Relaxed structures from a DFT study of SiMe3F adsorbed on bare Ge(100), with buckled dimers (p(2×2))

They can include metastable forms and reference structures, such as a clean host or a free molecule. Learned potentials proposed many of the starting structures, and made any amorphous part.

A slab (C3FGe56H25Si), relaxed in r2SCAN+rVV10 with the first 32 atoms held:
86
Lattice="11.3135 0 0 0 11.3135 0 0 0 31" pbc="T T F"
H 3.683 0.842 5.007
H 9.322 0.855 5
H 4.815 1.974 5.007
H 10.459 1.992 5
H 0.855 3.665 5
H 6.498 3.683 5.007
H 1.992 4.802 5
H 7.63 4.815 5.007
H 3.665 6.511 5
H 9.34 6.498 5.007
H 4.802 7.649 5
H 10.472 7.63 5.007
H 0.842 9.34 5.007
H 6.511 9.322 5
H 1.974 10.472 5.007
H 7.649 10.459 5
Ge 2.828 0 5.938
Ge 8.485 0 5.938
Ge 0 2.828 5.938
Ge 5.657 2.828 5.938
Ge 2.828 5.657 5.938
Ge 8.485 5.657 5.938
Ge 0 8.485 5.938
Ge 5.657 8.485 5.938
Ge 1.414 1.414 7.353
Ge 7.071 1.414 7.353
Ge 4.243 4.243 7.353
Ge 9.899 4.243 7.353
Ge 1.414 7.071 7.353
Ge 7.071 7.071 7.353
Ge 4.243 9.899 7.353
Ge 9.899 9.899 7.353
Ge 11.307 0.009 8.759
Ge 8.532 2.784 8.759
Ge 2.782 2.875 8.761
Ge 0.007 5.65 8.763
Ge 5.648 5.663 8.76
Ge 2.873 8.438 8.759
Ge 8.442 8.528 8.761
Ge 5.666 11.305 8.759
Ge 4.219 1.436 10.078
Ge 7.096 4.221 10.078
Ge 9.876 7.094 10.087
Ge 1.434 9.873 10.077
Ge 9.929 1.397 10.262
Ge 1.391 4.266 10.268
Ge 4.26 7.042 10.262
Ge 7.049 9.921 10.261
Ge 5.664 2.822 11.461
Ge 8.49 5.643 11.471
Ge 0.013 8.479 11.47
Ge 2.833 11.305 11.461
Ge 0.002 2.833 11.732
Ge 2.825 5.655 11.732
Ge 5.66 8.472 11.711
Ge 8.499 11.311 11.71
Ge 7.123 1.564 13.048
Ge 4.093 9.849 13.048
Ge 1.575 1.436 13.054
Ge 4.223 4.083 13.053
Ge 9.744 4.224 13.066
Ge 7.229 7.104 13.053
Ge 1.434 7.227 13.066
Ge 9.868 9.743 13.052
Ge 4.994 0.664 13.809
Ge 6.357 4.966 13.837
Ge 0.692 10.616 13.837
Ge 10.623 6.348 13.936
Ge 3.318 2.341 14.64
Ge 8.04 3.273 14.667
Ge 8.904 8.069 14.678
Ge 2.385 8.931 14.667
H 0.37 3.012 15.582
H 2.645 5.29 15.579
F 11.087 5.882 16.195
C 0.266 3.183 16.657
C 2.475 5.394 16.654
H 10.538 2.991 16.927
H 2.669 6.435 16.924
Si 0.748 4.911 17.108
H 0.898 2.45 17.164
H 3.209 4.762 17.16
C 0.329 5.332 18.862
H 10.589 5.138 19.073
H 0.531 6.384 19.073
H 0.925 4.733 19.554

A slab (C3FGe56H25Si), relaxed in r2SCAN+rVV10 with the first 32 atoms held:
86
Lattice="11.3135 0 0 0 11.3135 0 0 0 31" pbc="T T F"
H 3.683 0.842 5.007
H 9.322 0.855 5
H 4.815 1.974 5.007
H 10.459 1.992 5
H 0.855 3.665 5
H 6.498 3.683 5.007
H 1.992 4.802 5
H 7.63 4.815 5.007
H 3.665 6.511 5
H 9.34 6.498 5.007
H 4.802 7.649 5
H 10.472 7.63 5.007
H 0.842 9.34 5.007
H 6.511 9.322 5
H 1.974 10.472 5.007
H 7.649 10.459 5
Ge 2.828 0 5.938
Ge 8.485 0 5.938
Ge 0 2.828 5.938
Ge 5.657 2.828 5.938
Ge 2.828 5.657 5.938
Ge 8.485 5.657 5.938
Ge 0 8.485 5.938
Ge 5.657 8.485 5.938
Ge 1.414 1.414 7.353
Ge 7.071 1.414 7.353
Ge 4.243 4.243 7.353
Ge 9.899 4.243 7.353
Ge 1.414 7.071 7.353
Ge 7.071 7.071 7.353
Ge 4.243 9.899 7.353
Ge 9.899 9.899 7.353
Ge 11.305 0.008 8.759
Ge 8.529 2.785 8.761
Ge 2.784 2.876 8.758
Ge 0.01 5.651 8.759
Ge 5.651 5.663 8.763
Ge 2.876 8.438 8.761
Ge 8.438 8.53 8.759
Ge 5.663 11.304 8.759
Ge 4.223 1.441 10.077
Ge 7.095 4.219 10.087
Ge 9.875 7.092 10.076
Ge 1.438 9.877 10.077
Ge 9.921 1.392 10.26
Ge 1.398 4.271 10.261
Ge 4.267 7.047 10.268
Ge 7.042 9.916 10.261
Ge 2.824 0.008 11.46
Ge 5.644 2.834 11.47
Ge 8.482 5.67 11.467
Ge 11.307 8.49 11.46
Ge 8.472 0.002 11.709
Ge 11.312 2.841 11.709
Ge 2.834 5.658 11.732
Ge 5.656 8.481 11.732
Ge 1.565 1.465 13.047
Ge 9.849 9.749 13.046
Ge 7.103 1.57 13.051
Ge 4.224 4.087 13.066
Ge 9.743 4.209 13.05
Ge 7.229 7.089 13.062
Ge 1.435 7.23 13.052
Ge 4.082 9.879 13.052
Ge 4.966 0.699 13.836
Ge 10.616 6.346 13.834
Ge 0.664 10.649 13.807
Ge 6.351 4.965 13.933
Ge 2.34 8.973 14.638
Ge 3.272 2.383 14.667
Ge 8.069 3.244 14.676
Ge 8.933 8.039 14.664
H 5.295 8.309 15.521
H 3.023 6.03 15.605
F 5.905 5.451 16.187
C 5.414 8.161 16.597
C 3.213 5.942 16.678
H 6.459 8.363 16.849
H 3.032 4.904 16.966
Si 4.944 6.442 17.093
H 4.787 8.903 17.098
H 2.484 6.576 17.189
C 5.398 6.064 18.849
H 6.454 6.269 19.034
H 5.207 5.016 19.088
H 4.813 6.676 19.539

A slab (C3FGe56H25Si), relaxed in r2SCAN+rVV10 with the first 32 atoms held:
86
Lattice="11.3135 0 0 0 11.3135 0 0 0 31" pbc="T T F"
H 3.683 0.842 5.007
H 9.322 0.855 5
H 4.815 1.974 5.007
H 10.459 1.992 5
H 0.855 3.665 5
H 6.498 3.683 5.007
H 1.992 4.802 5
H 7.63 4.815 5.007
H 3.665 6.511 5
H 9.34 6.498 5.007
H 4.802 7.649 5
H 10.472 7.63 5.007
H 0.842 9.34 5.007
H 6.511 9.322 5
H 1.974 10.472 5.007
H 7.649 10.459 5
Ge 2.828 0 5.938
Ge 8.485 0 5.938
Ge 0 2.828 5.938
Ge 5.657 2.828 5.938
Ge 2.828 5.657 5.938
Ge 8.485 5.657 5.938
Ge 0 8.485 5.938
Ge 5.657 8.485 5.938
Ge 1.414 1.414 7.353
Ge 7.071 1.414 7.353
Ge 4.243 4.243 7.353
Ge 9.899 4.243 7.353
Ge 1.414 7.071 7.353
Ge 7.071 7.071 7.353
Ge 4.243 9.899 7.353
Ge 9.899 9.899 7.353
Ge 11.303 0.006 8.758
Ge 8.53 2.782 8.762
Ge 2.785 2.874 8.759
Ge 0.009 5.649 8.761
Ge 5.649 5.665 8.759
Ge 2.873 8.439 8.762
Ge 8.44 8.533 8.759
Ge 5.664 11.307 8.761
Ge 4.215 1.436 10.081
Ge 7.087 4.215 10.079
Ge 9.875 7.096 10.078
Ge 1.429 9.874 10.079
Ge 9.924 1.389 10.264
Ge 1.395 4.264 10.263
Ge 4.267 7.046 10.264
Ge 7.051 9.924 10.263
Ge 5.664 2.818 11.47
Ge 8.483 5.656 11.455
Ge 11.312 8.479 11.475
Ge 2.826 11.3 11.457
Ge 0.013 2.818 11.719
Ge 2.837 5.648 11.725
Ge 5.658 8.488 11.716
Ge 8.49 11.312 11.726
Ge 9.765 4.224 13.035
Ge 7.22 7.098 13.048
Ge 4.094 9.888 13.03
Ge 1.58 1.435 13.061
Ge 7.11 1.577 13.05
Ge 4.207 4.068 13.068
Ge 1.471 7.23 13.066
Ge 9.87 9.744 13.071
Ge 6.346 4.958 13.819
Ge 10.644 6.353 13.836
Ge 0.704 10.611 13.843
Ge 5.006 0.666 13.917
Ge 8.056 3.3 14.637
Ge 3.269 2.375 14.7
Ge 8.931 8.019 14.656
Ge 2.416 8.942 14.666
F 5.694 11.055 15.956
H 8.562 0.753 16.131
H 8.597 10.344 16.556
C 8.317 0.026 16.909
H 6.17 2.511 17.07
Si 6.52 0.092 17.343
H 8.932 0.26 17.782
C 5.942 1.776 17.847
H 4.864 1.792 18.024
H 6.312 9.09 18.144
C 6.021 10.071 18.525
H 4.941 10.067 18.686
H 6.443 2.102 18.762
H 6.506 10.21 19.494

A slab (C3FGe56H25Si), relaxed in r2SCAN+rVV10 with the first 32 atoms held:
86
Lattice="11.3135 0 0 0 11.3135 0 0 0 31" pbc="T T F"
H 3.683 0.842 5.007
H 9.322 0.855 5
H 4.815 1.974 5.007
H 10.459 1.992 5
H 0.855 3.665 5
H 6.498 3.683 5.007
H 1.992 4.802 5
H 7.63 4.815 5.007
H 3.665 6.511 5
H 9.34 6.498 5.007
H 4.802 7.649 5
H 10.472 7.63 5.007
H 0.842 9.34 5.007
H 6.511 9.322 5
H 1.974 10.472 5.007
H 7.649 10.459 5
Ge 2.828 0 5.938
Ge 8.485 0 5.938
Ge 0 2.828 5.938
Ge 5.657 2.828 5.938
Ge 2.828 5.657 5.938
Ge 8.485 5.657 5.938
Ge 0 8.485 5.938
Ge 5.657 8.485 5.938
Ge 1.414 1.414 7.353
Ge 7.071 1.414 7.353
Ge 4.243 4.243 7.353
Ge 9.899 4.243 7.353
Ge 1.414 7.071 7.353
Ge 7.071 7.071 7.353
Ge 4.243 9.899 7.353
Ge 9.899 9.899 7.353
Ge 11.305 0.009 8.761
Ge 8.531 2.785 8.759
Ge 2.782 2.873 8.761
Ge 0.008 5.649 8.759
Ge 5.65 5.665 8.761
Ge 2.876 8.441 8.759
Ge 8.438 8.53 8.762
Ge 5.663 11.303 8.758
Ge 4.218 1.43 10.077
Ge 7.094 4.218 10.082
Ge 9.874 7.088 10.079
Ge 1.439 9.877 10.079
Ge 9.921 1.395 10.262
Ge 1.389 4.267 10.263
Ge 4.266 7.051 10.263
Ge 7.046 9.924 10.264
Ge 2.824 0 11.475
Ge 5.644 2.828 11.454
Ge 8.477 5.667 11.47
Ge -0.001 8.485 11.456
Ge 8.475 0.013 11.718
Ge 11.305 2.837 11.725
Ge 2.829 5.658 11.716
Ge 5.654 8.49 11.726
Ge 4.229 4.092 13.027
Ge 1.436 7.219 13.048
Ge 9.879 9.765 13.037
Ge 1.573 1.47 13.066
Ge 7.088 1.578 13.056
Ge 9.724 4.205 13.068
Ge 7.231 7.108 13.051
Ge 4.086 9.867 13.071
Ge 4.952 0.701 13.841
Ge 10.611 6.344 13.826
Ge 0.697 10.643 13.837
Ge 6.322 5.002 13.915
Ge 8.95 8.057 14.639
Ge 3.285 2.416 14.664
Ge 8.029 3.265 14.696
Ge 2.362 8.928 14.656
F 5.398 5.676 15.953
H 6.357 8.549 16.223
H 4.64 8.532 16.668
C 5.645 8.261 17.001
H 8.187 6.197 17.052
Si 5.759 6.452 17.366
C 7.465 5.896 17.817
H 7.516 4.811 17.925
H 5.876 8.85 17.893
H 3.464 6.141 18.196
C 4.46 5.868 18.55
H 4.493 4.783 18.666
H 7.783 6.347 18.761
H 4.6 6.317 19.536
